Relaxed point defects in Ba6ZrO8 (Fm-3m)

Each is one defect in a periodic cell, named by the atoms that it adds and removes. Nearby atoms may have rearranged, and its site needn't be the most stable one. Unless it was free, the lattice is the bulk crystal's, which may come from another functional.

One O vacancy (Ba24O31Zr4, charge +2), loosely relaxed in r2SCAN:
59
Lattice="0 10.7747 0 -10.7747 0 0 0 0 10.7747" pbc="T T T"
O -2.289 0 0
Zr -0.316 0.002 0.001
O -10.721 2.075 0.002
Ba -2.742 2.76 0.001
Ba -8.06 2.891 0.002
O -5.409 3.237 0.002
O -7.591 5.387 0
Zr -5.357 5.389 0.001
O -3.241 5.387 0.002
O -5.409 7.541 -0.001
Ba -8.06 7.885 0
Ba -2.743 8.014 0
O -10.719 8.704 0
O -10.727 0.001 2.076
O -5.385 5.388 2.144
Ba -10.767 2.687 2.686
O -8.063 2.66 2.658
Ba -5.375 2.719 2.721
O -2.674 2.683 2.682
Ba -2.67 5.389 2.721
Ba -10.766 8.088 2.685
O -8.062 8.119 2.656
Ba -5.374 8.056 2.72
O -2.674 8.095 2.681
Ba -2.743 0.002 2.759
Ba -8.066 5.39 2.757
Ba -8.064 0.002 2.895
O -5.414 0.001 3.24
O -10.748 5.388 3.233
O -7.594 0.001 5.39
Zr -5.358 0.002 5.389
O -3.243 0.001 5.389
O -5.384 2.148 5.387
Ba -2.665 2.718 5.389
Ba -8.066 2.756 5.389
O -10.747 3.231 5.39
O -8.588 5.388 5.389
O -2.142 5.388 5.387
Zr -0.002 5.389 5.388
O -10.746 7.548 5.386
Ba -8.067 8.02 5.388
Ba -2.664 8.058 5.388
O -5.383 8.629 5.388
O -5.412 0 7.537
O -10.748 5.389 7.544
Ba -8.061 0.001 7.886
Ba -2.744 0.002 8.017
Ba -8.067 5.388 8.02
Ba -10.766 2.688 8.091
O -8.062 2.658 8.12
Ba -5.374 2.721 8.055
O -2.674 2.683 8.095
Ba -2.667 5.389 8.055
Ba -10.766 8.09 8.09
O -8.062 8.116 8.117
Ba -5.373 8.054 8.055
O -2.672 8.094 8.094
O -5.384 5.388 8.632
O -10.725 0.002 8.702

One O vacancy (Ba24O31Zr4, charge +1, atomic moments summing to 0.2 μB), relaxed in r2SCAN:
59
Lattice="0 10.7747 0 -10.7747 0 0 0 0 10.7747" pbc="T T T"
Zr -0.252 0.001 0.002
O -10.734 2.098 0.002
Ba -8.062 2.813 0.001
Ba -2.721 2.756 0.001
O -5.378 3.249 0.002
O -7.557 5.388 0.001
Zr -5.368 5.389 0.001
O -3.22 5.389 0.003
Ba -8.067 7.961 -0.001
Ba -2.721 8.02 0
O -10.737 8.679 0.002
O -10.736 0 2.095
O -5.382 5.39 2.154
Ba -10.771 2.697 2.693
O -8.082 2.683 2.683
Ba -5.389 2.684 2.685
O -2.687 2.685 2.684
Ba -8.063 5.389 2.733
Ba -2.699 5.389 2.723
Ba -10.771 8.079 2.694
O -8.082 8.093 2.682
Ba -5.391 8.097 2.68
O -2.688 8.092 2.684
Ba -8.069 0.002 2.819
Ba -2.721 0.002 2.756
O -10.762 5.388 3.233
O -5.378 0.002 3.251
O -7.555 0 5.388
Zr -5.368 0.002 5.387
O -3.219 0.001 5.389
O -5.381 2.158 5.387
Ba -8.064 2.732 5.389
Ba -2.694 2.72 5.388
O -10.761 3.229 5.39
Zr -10.77 5.389 5.389
O -8.595 5.388 5.391
O -2.146 5.388 5.388
O -10.761 7.548 5.387
Ba -8.062 8.043 5.387
Ba -2.696 8.056 5.387
O -5.381 8.62 5.388
O -5.378 0.001 7.524
O -10.762 5.389 7.544
Ba -8.063 0 7.962
Ba -2.721 0.001 8.021
Ba -8.064 5.388 8.045
Ba -10.77 2.695 8.084
O -8.08 2.682 8.094
Ba -5.389 2.685 8.092
O -2.687 2.685 8.092
Ba -2.696 5.388 8.055
Ba -10.771 8.083 8.081
O -8.081 8.093 8.093
Ba -5.389 8.091 8.091
O -2.686 8.091 8.091
O -5.382 5.388 8.623
O -10.733 0.001 8.682
O -2.235 0.002 10.774
O -5.379 7.529 10.773

One Ba vacancy (Ba23O32Zr4, charge -2), relaxed in r2SCAN:
59
Lattice="0 10.7747 0 -10.7747 0 0 0 0 10.7747" pbc="T T T"
Zr -5.385 5.361 0.023
Ba -8.064 8.087 0.019
Ba -2.707 8.084 0.017
Ba -8.24 2.716 0.091
Ba -2.532 2.721 0.094
O -5.387 5.404 2.134
O 0.001 10.616 2.076
Ba -8.246 0.092 2.717
Ba -2.526 0.094 2.717
O -7.944 2.693 2.691
Ba -5.382 2.694 2.692
O -2.823 2.692 2.693
Ba -8.245 5.292 2.664
Ba -2.528 5.289 2.666
Ba -10.771 8.081 2.69
O -8.075 8.079 2.692
Ba -5.385 8.081 2.692
O -2.694 8.079 2.692
O 0.001 5.545 3.311
O -5.39 10.758 3.251
Ba -8.243 2.67 5.293
Ba -2.532 2.667 5.292
Zr -5.385 0.023 5.363
O -5.386 2.138 5.402
Zr -10.772 5.406 5.409
O -8.606 5.389 5.389
O -2.165 5.389 5.387
O -10.772 7.6 5.429
Ba -8.064 8.076 5.367
Ba -2.705 8.079 5.368
O -5.385 8.599 5.397
O -7.563 10.764 5.395
O -3.207 10.765 5.398
O 0 3.307 5.54
O 0 5.429 7.602
O -5.387 10.765 7.559
Ba -8.065 0.018 8.078
Ba -2.707 0.017 8.082
Ba -10.772 2.695 8.08
O -8.078 2.692 8.077
Ba -5.386 2.693 8.078
O -2.692 2.692 8.081
Ba -8.065 5.367 8.078
Ba -2.709 5.368 8.075
Ba -10.773 8.08 8.08
O -8.065 8.08 8.08
Ba -5.385 8.082 8.079
O -2.706 8.08 8.08
O -5.387 5.397 8.601
O -10.774 10.732 8.561
O -10.773 2.077 10.619
O -10.772 8.558 10.73
O -5.386 3.246 10.755
O -7.563 5.396 10.761
O -3.207 5.398 10.762
O -5.385 7.56 10.762
Zr -10.77 10.753 10.752
O -8.604 10.773 10.769
O -2.164 10.773 10.77

One Zr vacancy (Ba24O32Zr3, charge -4), relaxed in r2SCAN:
59
Lattice="0 10.7747 0 -10.7747 0 0 0 0 10.7747" pbc="T T T"
O -7.815 0.001 0.003
O -2.965 -0.001 0.002
O -5.389 3.252 0
O -7.521 5.388 0
Zr -5.388 5.386 0
O -3.254 5.386 0.004
O -5.388 7.52 -0.001
O 0 7.812 0.001
Ba -8.145 8.143 -0.001
O -5.389 5.387 2.176
Ba -2.631 -0.001 2.629
Ba -5.386 2.629 2.633
Ba 0.001 2.635 2.627
Ba -8.142 5.384 2.634
Ba -2.636 5.388 2.637
Ba -5.387 8.148 2.632
Ba -0.002 8.14 2.628
Ba -8.148 10.772 2.631
O -8.06 2.712 2.714
O -2.714 2.714 2.713
O -8.061 8.059 2.713
O -2.715 8.06 2.713
O -0.002 0.001 2.929
O -5.388 0.001 3.257
O -0.001 5.387 3.256
O -7.521 0.002 5.387
Zr -5.388 -0.001 5.387
O -5.391 2.178 5.385
Ba -8.152 2.629 5.386
Ba -2.632 2.625 5.384
O -0.004 3.254 5.388
O -8.597 5.39 5.389
O -2.179 5.385 5.39
Zr -0.001 5.387 5.386
O -10.773 7.52 5.385
Ba -2.626 8.146 5.383
Ba -8.146 8.15 5.385
O -5.387 8.596 5.389
O -3.255 10.772 5.391
O -5.389 -0.001 7.517
O -0.001 5.388 7.516
O -0.001 0 7.844
Ba -10.772 2.632 8.149
Ba -5.386 2.632 8.142
O -8.059 2.712 8.059
O -2.713 2.714 8.059
Ba -8.149 5.383 8.146
Ba -2.629 5.388 8.146
O -8.061 8.059 8.059
Ba -5.387 8.141 8.142
O -2.714 8.061 8.058
Ba 0 8.143 8.149
Ba -8.142 10.773 8.149
Ba -2.637 0.001 8.151
O -5.388 5.387 8.598
Ba -8.146 2.634 10.773
Ba -2.633 2.632 10.772
O -0.002 2.961 10.773
Ba -2.633 8.142 10.773

One Zr vacancy (Ba24O32Zr3, charge -3, atomic moments summing to 0.9 μB), relaxed in r2SCAN:
59
Lattice="0 10.7747 0 -10.7747 0 0 0 0 10.7747" pbc="T T T"
O -0.006 2.948 0
O -5.391 3.252 0.001
O -7.522 5.385 -0.001
Zr -5.387 5.386 0
O -3.253 5.388 0.004
O -5.386 7.521 0
O -10.772 7.824 0
Ba -8.133 8.132 -0.001
Ba -2.637 8.138 -0.001
O -7.826 10.771 0.006
O -5.389 5.387 2.171
Ba -5.387 2.635 2.643
Ba -8.137 5.384 2.645
Ba -2.641 5.388 2.648
Ba -5.388 8.142 2.643
Ba -2.647 0.001 2.654
O -8.067 2.705 2.704
O -2.707 2.706 2.703
Ba -0.001 2.652 2.655
O -8.068 8.065 2.703
O -2.709 8.068 2.704
Ba 0 8.124 2.656
Ba -8.133 10.771 2.658
O -0.005 -0.001 2.926
O -5.387 0 3.255
O -0.002 5.388 3.255
O -7.519 0 5.387
Zr -5.388 -0.001 5.387
O -3.255 0 5.39
O -5.391 2.177 5.386
Ba -8.146 2.635 5.386
Ba -2.64 2.635 5.385
O -0.005 3.254 5.388
O -8.598 5.389 5.389
O -2.179 5.386 5.389
Zr -0.001 5.386 5.386
O -10.773 7.519 5.386
Ba -8.137 8.14 5.386
Ba -2.632 8.141 5.385
O -5.386 8.597 5.389
O -5.39 0 7.519
O -0.002 5.388 7.518
O 0 0.002 7.847
Ba -2.651 0.002 8.121
Ba -5.386 2.639 8.131
Ba 0 2.647 8.121
O -8.066 2.705 8.068
O -2.707 2.707 8.069
Ba -8.142 5.384 8.132
Ba -2.636 5.388 8.134
Ba -10.773 8.129 8.12
O -8.067 8.066 8.07
Ba -5.387 8.135 8.132
O -2.707 8.068 8.069
Ba -8.127 10.771 8.124
O -5.388 5.387 8.603
O -2.955 0.003 10.773
Ba -8.14 2.637 10.773
Ba -2.645 2.644 10.772

One interstitial O atom (Ba24O33Zr4, charge -2), loosely relaxed in r2SCAN:
61
Lattice="0 10.7747 0 -10.7747 0 0 0 0 10.7747" pbc="T T T"
O -0.017 2.153 0
Ba -8.088 2.689 0.012
Ba -2.728 2.692 0.02
Ba -8.099 8.045 0.021
Ba -2.714 8.045 0.035
O -0.013 8.605 0.001
O -8.617 10.758 0.007
O -2.164 10.762 0.002
Zr -0.016 10.753 0.024
O -5.502 5.248 1.958
O -0.003 0.002 2.165
O -8.104 2.671 2.69
Ba -5.402 2.718 2.719
O -2.714 2.655 2.706
Ba -0.03 2.734 2.686
Ba -8.011 5.368 2.747
O -8.113 8.058 2.708
O -2.651 8.121 2.654
Ba -8.067 10.743 2.695
Ba -5.372 7.908 2.848
Ba -0.029 8.041 2.754
Ba -2.72 10.74 2.753
Ba -2.892 5.397 2.863
O -5.403 0.02 3.26
O -10.732 5.376 3.263
O -4.6 6.204 4.527
O -7.604 0.035 5.396
Zr -5.404 0.051 5.41
O -3.249 0.05 5.407
O -5.418 2.207 5.381
Ba -8.093 2.681 5.386
Ba -2.743 2.764 5.395
O -10.739 3.169 5.398
Zr -10.726 5.368 5.411
O -8.569 5.352 5.397
O -10.72 7.523 5.4
Ba -2.915 7.87 5.376
Ba -7.992 8.023 5.4
O -1.975 5.289 5.508
O -5.481 8.806 5.528
O -5.396 0.083 7.61
O -10.708 5.384 7.611
Ba -5.391 2.73 8.04
Ba -8.052 5.384 8.047
Ba -0.019 8.083 8.028
Ba -2.698 10.755 8.04
O -8.104 2.671 8.095
O -2.692 2.676 8.095
Ba -0.016 2.696 8.092
Ba -2.713 5.379 8.059
O -8.101 8.081 8.097
Ba -5.398 8.086 8.086
O -2.711 8.064 8.116
Ba -8.087 10.757 8.094
O -0.005 -0.001 8.626
O -5.386 5.401 8.563
O -5.407 3.161 10.693
O -7.606 5.368 10.703
Zr -5.406 5.364 10.721
O -3.252 5.363 10.741
O -5.412 7.518 10.756

One interstitial O atom (Ba24O33Zr4, charge -1, atomic moments summing to 0.9 μB), loosely relaxed in r2SCAN:
61
Lattice="0 10.7747 0 -10.7747 0 0 0 0 10.7747" pbc="T T T"
Ba -8.047 2.697 0.024
Ba -2.738 2.656 0.018
O -3.218 5.351 0.005
O -5.391 7.521 0.001
Ba -8.192 7.991 0.024
Ba -2.597 8.031 0.035
O -8.614 10.743 0.034
O -2.159 10.743 0.029
Zr -0.002 10.764 0.018
O -5.382 5.228 2.015
O -10.767 0.022 2.166
Ba -10.767 2.843 2.625
Ba -5.388 8.164 2.596
Ba -5.385 2.594 2.711
O -8.074 2.689 2.705
O -2.693 2.689 2.703
O -8.104 8.094 2.681
O -2.673 8.09 2.683
Ba -8.168 10.757 2.74
Ba -2.935 5.401 2.85
Ba -0.006 7.989 2.786
Ba -2.592 10.746 2.772
Ba -7.827 5.402 2.889
O -10.769 5.396 3.277
O -5.382 10.761 3.269
O -5.346 6.191 4.25
Zr -5.387 0.024 5.429
O -5.398 2.168 5.359
Ba -8.13 2.649 5.39
Ba -2.668 2.693 5.397
O -0.007 3.189 5.387
Zr -10.773 5.371 5.415
O -10.768 7.518 5.382
Ba -7.856 7.944 5.377
Ba -2.941 7.903 5.372
O -7.558 10.743 5.423
O -3.221 10.756 5.424
O -8.642 5.312 5.472
O -2.123 5.317 5.469
O -5.393 8.72 5.553
O -5.382 0.097 7.604
O -10.763 5.403 7.6
Ba 0 8.145 7.932
Ba -5.382 2.769 7.992
O -8.088 2.683 8.094
O -2.686 2.682 8.094
Ba -0.002 2.684 8.119
Ba -8.098 5.391 8.08
Ba -2.652 5.384 8.105
O -8.08 8.073 8.081
O -2.7 8.068 8.082
Ba -8.053 10.76 8.119
Ba -2.708 10.761 8.079
Ba -5.39 8.14 8.2
O -10.768 0.022 8.627
O -5.373 5.437 8.582
O -5.389 3.185 10.675
Zr -5.383 5.359 10.716
O -0.004 2.157 10.763
O -7.546 5.354 10.771
O -0.004 8.609 10.756

One interstitial Ba atom (Ba25O32Zr4, charge +2), loosely relaxed in r2SCAN:
61
Lattice="0 10.7747 0 -10.7747 0 0 0 0 10.7747" pbc="T T T"
O -0.037 10.738 2.114
Ba -2.702 5.35 2.545
Ba -5.422 8.073 2.533
Ba -0.02 8.048 2.621
Ba -2.733 10.753 2.62
O -8.113 2.661 2.657
Ba -5.412 2.671 2.669
O -2.704 2.659 2.655
Ba -0.015 2.66 2.657
Ba -8.112 5.361 2.661
O -8.114 8.069 2.656
O -2.718 8.055 2.659
Ba -8.111 10.761 2.657
O -5.365 5.415 2.88
O -0.022 5.363 3.266
O -5.413 10.75 3.271
Ba -2.703 2.545 5.345
Zr -0.257 5.349 5.345
Ba -8.244 8.08 5.347
Ba -2.61 8.163 5.334
Zr -5.424 10.5 5.348
Ba -8.118 2.66 5.356
O -5.367 2.88 5.414
O -0.026 3.268 5.359
O -7.916 5.411 5.411
Ba -5.334 5.445 5.442
O -2.285 5.371 5.371
O -0.048 7.465 5.36
O -5.408 8.476 5.367
O -7.503 10.749 5.358
O -3.312 10.729 5.359
O -0.047 5.363 7.46
O -5.411 10.732 7.459
Ba -0.018 2.626 8.042
O -2.717 2.66 8.05
O -2.75 8.021 8.019
Ba -8.15 10.751 8.039
Ba -5.42 2.54 8.073
O -8.111 2.659 8.065
Ba -8.245 5.35 8.078
O -8.108 8.052 8.05
Ba -0.03 8.076 8.075
Ba -2.699 10.739 8.071
Ba -2.609 5.337 8.164
Ba -5.432 8.175 8.164
O -5.408 5.374 8.472
O -0.038 10.737 8.569
Zr -5.424 5.347 10.497
O -0.036 2.125 10.73
Ba -2.734 2.627 10.749
O -5.412 3.271 10.749
O -7.502 5.364 10.747
O -3.312 5.364 10.728
O -5.411 7.462 10.723
Ba -8.15 8.045 10.749
Ba -2.698 8.076 10.737
O -0.038 8.577 10.732
O -8.647 10.737 10.73
O -2.196 10.736 10.728
Zr -0.017 10.758 10.75
Ba -8.109 2.662 10.756

One interstitial Zr atom (Ba24O32Zr5, charge +4), relaxed in r2SCAN:
61
Lattice="0 10.7747 0 -10.7747 0 0 0 0 10.7747" pbc="T T T"
O -10.751 10.755 2.135
Ba -8.11 5.385 2.535
Ba -5.385 8.117 2.546
Ba -10.769 8.082 2.632
Ba -8.086 10.77 2.629
Ba -2.651 0.001 2.667
O -8.06 2.701 2.7
Ba -5.396 2.654 2.651
O -2.726 2.732 2.733
Ba -0.001 2.662 2.667
Ba -2.67 5.397 2.671
O -8.066 8.068 2.683
O -2.699 8.059 2.704
O -10.743 5.366 3.303
O -5.361 10.754 3.292
O -5.491 5.473 3.375
Zr -5.417 5.358 5.303
Ba -8.102 2.549 5.381
Ba -2.691 2.693 5.393
O -10.754 3.316 5.361
Zr -10.325 5.365 5.357
O -8.238 5.414 5.392
O -10.746 7.4 5.36
Ba -2.563 8.093 5.381
Ba -8.199 8.217 5.365
O -5.409 8.304 5.381
Zr -5.359 10.36 5.354
O -7.403 10.758 5.361
O -3.301 10.771 5.362
O -5.513 3.431 5.471
O -3.489 5.518 5.496
O -10.731 5.364 7.399
O -5.36 10.737 7.407
O -8.047 8.053 8.047
Ba -10.766 2.64 8.072
Ba -5.384 2.558 8.106
O -8.063 2.685 8.064
O -2.7 2.706 8.053
Ba -2.565 5.387 8.095
Ba -10.759 8.095 8.103
O -2.678 8.067 8.064
Ba -8.09 10.763 8.107
Ba -2.638 10.769 8.076
Ba -8.176 5.37 8.202
Ba -5.365 8.173 8.184
O -5.39 5.382 8.351
O -10.747 10.752 8.59
Zr -5.355 5.359 10.384
O -5.362 7.417 10.745
O -10.754 2.142 10.751
Ba -8.091 2.638 10.764
Ba -2.654 2.665 10.771
O -5.363 3.293 10.762
O -7.411 5.367 10.75
O -3.291 5.368 10.773
Ba -8.095 8.107 10.756
Ba -2.638 8.09 10.764
O -10.75 8.591 10.752
Zr -10.764 10.765 10.758
O -8.586 10.757 10.753
O -2.136 10.76 10.754

One interstitial Zr atom (Ba24O32Zr5, charge +3, atomic moments summing to 0.5 μB), loosely relaxed in r2SCAN:
61
Lattice="0 10.7747 0 -10.7747 0 0 0 0 10.7747" pbc="T T T"
Ba -2.659 2.665 0.007
O -5.367 3.273 0.06
O -3.268 5.37 0.06
O -10.762 10.764 2.134
Ba -8.155 5.38 2.536
Ba -5.377 8.159 2.541
Ba -2.657 0.015 2.661
O -8.074 2.698 2.694
Ba -5.404 2.664 2.662
O -2.725 2.727 2.722
Ba -0.012 2.662 2.659
Ba -2.665 5.406 2.664
Ba -10.761 8.097 2.655
O -8.063 8.065 2.684
O -2.696 8.075 2.695
Ba -8.098 10.765 2.657
O -5.365 0.062 3.269
O -0.059 5.368 3.268
O -5.522 5.523 3.354
Zr -10.477 5.35 5.346
O -8.495 5.285 5.28
Zr -5.3 5.301 5.292
O -5.285 8.498 5.283
Zr -5.344 10.479 5.347
O -3.267 0.064 5.366
Ba -8.155 2.54 5.372
Ba -2.667 2.668 5.399
O -0.061 3.273 5.365
O -10.733 7.43 5.359
Ba -8.064 8.066 5.369
Ba -2.544 8.158 5.374
O -7.426 10.733 5.361
O -5.524 3.365 5.52
O -3.365 5.525 5.521
O -10.728 5.364 7.429
O -5.361 10.733 7.43
Ba -10.758 2.66 8.094
O -8.062 2.688 8.06
O -2.696 2.699 8.07
Ba -8.06 5.375 8.058
Ba -10.742 8.084 8.08
O -8.075 8.08 8.075
Ba -5.37 8.06 8.056
O -2.683 8.066 8.062
Ba -8.083 10.747 8.081
Ba -2.658 10.763 8.093
Ba -5.375 2.544 8.157
Ba -2.542 5.379 8.155
O -5.282 5.285 8.491
O -10.761 10.762 8.592
Zr -5.344 5.349 10.472
O -7.426 5.365 10.724
O -5.361 7.431 10.728
Ba -8.082 8.083 10.742
Zr -10.759 10.761 10.749
O -10.764 2.148 10.758
Ba -8.101 2.665 10.756
Ba -2.661 8.1 10.757
O -10.761 8.601 10.756
O -8.598 10.764 10.758
O -2.146 10.766 10.759

O in place of one Ba atom (Ba23O33Zr4, charge -2), loosely relaxed in r2SCAN:
60
Lattice="0 10.7747 0 -10.7747 0 0 0 0 10.7747" pbc="T T T"
Zr -5.389 5.32 0.026
Ba -8.097 8.012 0.044
Ba -2.677 8.014 0.041
O -8.608 10.737 0.016
O -2.17 10.739 0.018
Ba -8.323 2.729 0.128
Ba -2.444 2.732 0.132
O -0.004 5.478 1.798
O -5.386 5.352 2.135
O -0.001 10.556 2.082
Ba -5.384 2.595 2.636
Ba -8.262 0.05 2.733
Ba -2.512 0.056 2.738
O -7.947 2.65 2.716
O -2.827 2.653 2.719
Ba -8.194 5.257 2.655
Ba -2.584 5.264 2.656
O -8.075 8.046 2.722
Ba -0.002 8.002 2.658
Ba -5.391 8.068 2.69
O -2.704 8.051 2.721
O -0.002 5.398 3.291
O -5.386 10.712 3.269
Ba -8.209 2.64 5.305
Ba -2.572 2.634 5.305
O -5.391 2.098 5.411
O -8.631 5.358 5.426
O -2.147 5.351 5.426
O -10.772 7.518 5.425
Ba -8.068 8.042 5.379
Ba -2.699 8.038 5.379
O -5.384 8.555 5.405
O -7.566 10.731 5.423
O -3.213 10.727 5.43
Zr -5.39 10.754 5.378
O -0.004 3.263 5.538
Zr -0.002 5.344 5.541
O -10.773 5.364 7.582
O -5.384 10.715 7.577
Ba -10.773 2.558 8.051
Ba -5.386 2.633 8.135
O -8.085 2.651 8.104
O -2.687 2.651 8.107
Ba -8.037 5.312 8.101
Ba -2.735 5.312 8.106
O -8.075 8.029 8.097
Ba -5.391 8.035 8.089
O -2.704 8.03 8.097
Ba -0.004 8.068 8.082
Ba -8.033 10.748 8.124
Ba -2.734 10.746 8.129
O -10.771 10.677 8.545
O -5.386 5.346 8.585
O -10.773 2.012 10.591
O -7.539 5.363 10.749
O -0.001 8.554 10.694
O -5.387 3.205 10.763
O -3.238 5.365 10.754
O -5.387 7.527 10.761
Zr -0.002 10.699 10.757

O in place of one Ba atom (Ba23O33Zr4, charge -4), loosely relaxed in r2SCAN:
60
Lattice="0 10.7747 0 -10.7747 0 0 0 0 10.7747" pbc="T T T"
Zr -5.395 5.386 0.005
Ba -8.111 2.58 0.102
Ba -2.614 2.708 0.109
O -0.099 10.254 1.748
O -5.412 5.438 2.113
Ba -0.013 7.864 2.565
Ba -5.421 8.281 2.568
O -7.986 2.708 2.693
O -2.835 2.705 2.678
Ba -8.162 5.28 2.65
O -2.718 8.05 2.665
O -8.136 8.058 2.661
Ba -2.26 0.103 2.834
Ba -5.403 2.551 2.763
Ba -2.698 5.286 2.787
Ba -8.938 0.262 3.059
O -5.283 0.007 3.269
O -0.021 5.403 3.308
O -0.223 0.78 4.403
Ba -2.025 2.4 5.188
O -10.722 7.649 5.23
Zr -5.407 0.042 5.348
Ba -8.388 2.648 5.306
Ba -8.004 8.082 5.282
Ba -2.701 8.194 5.303
O -5.371 8.583 5.344
O -5.535 2.141 5.372
O -8.569 5.447 5.377
Zr -10.757 5.517 5.39
O -2.135 5.487 5.392
O -7.55 10.704 5.412
O -3.306 10.751 5.478
O -10.671 3.533 5.825
O -5.439 0.051 7.584
O -0.014 5.68 7.629
Ba -0.007 8.292 7.834
Ba -5.36 2.806 7.923
Ba -8.097 0.078 7.97
Ba -2.767 0.101 8.048
Ba -2.686 5.414 7.993
O -8.061 8.128 8.04
O -2.725 8.119 8.03
O -8.069 2.743 8.086
O -2.657 2.74 8.09
Ba -8.122 5.438 8.108
Ba -5.395 8.12 8.064
Ba -0.003 2.865 8.269
O -0.054 0.143 8.442
O -5.405 5.451 8.569
O -10.77 8.499 10.402
O -8.649 0.002 10.618
O -2.2 0.022 10.649
Zr -0.034 10.759 10.574
O -10.763 2.066 10.731
O -5.382 3.263 10.715
O -5.385 7.593 10.71
O -7.572 5.392 10.756
O -3.222 5.405 10.763
Ba -2.641 8.096 10.751
Ba -8.129 8.198 10.772

O in place of one Ba atom (Ba23O33Zr4, charge -1, atomic moments summing to 0.9 μB), loosely relaxed in r2SCAN:
60
Lattice="0 10.7747 0 -10.7747 0 0 0 0 10.7747" pbc="T T T"
Zr -5.385 5.341 0.023
O -7.537 5.384 0.017
O -3.234 5.387 0.019
Ba -2.728 8.049 0.013
Ba -8.051 8.051 0.012
O -8.617 10.746 0.035
O -2.152 10.748 0.035
Ba -8.328 2.743 0.13
Ba -2.44 2.753 0.139
O -0.01 5.208 1.824
O 0 10.487 2.089
O -5.388 5.37 2.164
Ba -5.385 2.512 2.58
Ba -10.774 7.992 2.574
Ba -2.487 0.074 2.75
O -7.946 2.684 2.711
O -2.825 2.685 2.716
Ba -8.013 5.302 2.705
Ba -2.766 5.301 2.711
O -2.682 8.049 2.705
O -8.093 8.051 2.703
Ba -5.387 8.158 2.676
Ba -8.291 0.077 2.751
O -10.772 5.089 3.18
O -5.389 10.71 3.271
Ba -2.611 2.648 5.314
Ba -8.163 2.653 5.313
O -0.002 7.436 5.285
O -5.387 2.095 5.41
O -8.645 5.359 5.448
O -2.132 5.358 5.447
Ba -8.081 8.066 5.371
Ba -2.697 8.073 5.377
O -5.39 8.557 5.39
O -7.562 10.737 5.431
O -3.212 10.739 5.433
Zr -5.386 10.759 5.394
O 0 3.265 5.526
Zr -0.001 5.323 5.633
O -0.001 5.371 7.629
O -5.39 10.716 7.584
Ba -10.772 2.511 8.039
Ba -8.017 -0.001 8.136
O -8.089 2.672 8.107
Ba -5.388 2.651 8.141
O -2.683 2.673 8.111
Ba -8.035 5.327 8.131
Ba -2.743 5.331 8.13
O -8.076 8.049 8.078
Ba -5.385 8.037 8.065
O -2.698 8.05 8.082
Ba -0.001 8.108 8.069
Ba -2.764 10.772 8.141
O -5.388 5.363 8.615
O -0.002 10.669 8.559
O -10.773 2.013 10.587
O -5.386 3.238 10.747
O -0.001 8.526 10.669
O -5.389 7.55 10.751
Zr -10.772 10.699 10.752

O in place of one Ba atom (Ba23O33Zr4, charge -3, atomic moments summing to 0.9 μB), loosely relaxed in r2SCAN:
60
Lattice="0 10.7747 0 -10.7747 0 0 0 0 10.7747" pbc="T T T"
Zr -5.4 5.407 0.001
Ba -7.981 8.193 0.003
Ba -2.818 8.178 0.002
Ba -8.277 2.764 0.069
Ba -2.517 2.775 0.071
O -0.022 10.727 1.902
O -5.404 5.432 2.109
Ba -5.401 2.62 2.594
Ba -0.016 8.109 2.553
O -7.97 2.747 2.667
O -2.83 2.745 2.668
Ba -8.213 5.366 2.673
Ba -2.598 5.368 2.685
O -8.078 8.123 2.652
O -2.732 8.118 2.65
Ba -8.455 0.164 2.821
Ba -2.372 0.152 2.803
Ba -5.404 8.159 2.78
O -5.395 0.013 3.251
O -0.016 5.597 3.299
O -0.034 10.071 4.241
Zr -5.402 0.075 5.347
Ba -8.211 2.733 5.274
Ba -2.561 2.709 5.268
Ba -8.312 8.274 5.314
Ba -2.473 8.288 5.31
O -7.545 0.092 5.429
O -3.261 0.086 5.433
O -5.397 2.206 5.374
O -8.61 5.447 5.375
O -2.185 5.436 5.374
Zr -0.012 5.419 5.379
O -5.404 8.66 5.364
O -0.002 3.333 5.476
O -0.01 7.516 5.575
O -5.404 0.005 7.572
O -0.014 5.359 7.63
Ba -5.399 8.061 7.909
Ba -0.01 2.677 7.975
Ba -8.084 5.427 8.047
Ba -2.718 5.423 8.033
O -8.08 8.142 8.043
O -2.717 8.141 8.039
Ba -8.058 0.062 8.057
Ba -2.748 0.063 8.066
Ba -5.394 2.737 8.077
O -8.081 2.753 8.059
O -2.708 2.751 8.058
Ba -0.012 8.023 8.173
O -0.016 10.708 8.491
O -5.402 5.409 8.57
O -0.011 2.135 10.51
Zr -0.015 0.03 10.639
O -8.623 0.068 10.719
O -2.182 0.067 10.716
O -5.399 3.282 10.717
O -7.575 5.462 10.746
O -3.226 5.462 10.747
O -5.4 7.597 10.72
O -0.013 8.617 10.702

O in place of one Ba atom (Ba23O33Zr4, charge +1, atomic moments summing to 0.9 μB), loosely relaxed in r2SCAN:
60
Lattice="0 10.7747 0 -10.7747 0 0 0 0 10.7747" pbc="T T T"
O -8.636 0.034 0.031
O -2.148 0.036 0.032
O -7.554 5.43 0.036
Zr -5.385 5.372 0.008
O -3.218 5.43 0.041
Ba -7.987 8.139 0.006
Ba -8.324 2.763 0.071
Ba -2.444 2.763 0.075
O -0.001 10.459 2.076
O -5.386 5.383 2.166
Ba -10.771 7.942 2.437
Ba -5.386 2.49 2.479
Ba -5.395 8.212 2.648
O -7.852 2.696 2.695
O -2.92 2.695 2.695
Ba -7.946 5.354 2.704
Ba -2.829 5.351 2.709
O -8.115 8.059 2.693
O -2.662 8.062 2.692
Ba -8.333 0.068 2.758
Ba -2.44 0.074 2.759
O -0.001 4.966 3.284
O -5.387 10.739 3.256
O -0.002 3.538 3.517
O -10.773 3.294 4.944
Ba -2.829 2.714 5.35
O -0.001 7.541 5.277
O -5.386 8.615 5.342
O -7.559 0.044 5.425
Zr -5.392 0.004 5.376
O -3.222 0.044 5.428
O -5.388 2.168 5.371
Ba -7.948 2.713 5.356
O -8.676 5.42 5.414
O -2.1 5.418 5.416
Ba -8.073 8.147 5.361
Ba -2.701 8.144 5.372
Zr 0 5.568 5.564
O -0.001 5.287 7.536
O -5.385 10.72 7.548
Ba -10.771 2.446 7.94
Ba -5.381 8 7.992
Ba -7.98 0.008 8.131
O -8.117 2.696 8.059
O -2.659 2.696 8.057
Ba -8.078 5.363 8.137
Ba -2.699 5.374 8.139
O -8.085 8.068 8.065
O -2.691 8.069 8.063
Ba -0.008 8.119 8.11
Ba -2.787 10.77 8.136
Ba -5.393 2.654 8.2
O -5.389 5.348 8.621
O -10.772 10.665 8.552
O -10.773 2.083 10.462
O -5.385 3.248 10.728
O -5.387 7.549 10.711
O 0 8.555 10.656
Zr -0.005 10.725 10.723
Ba -2.787 8.139 10.768
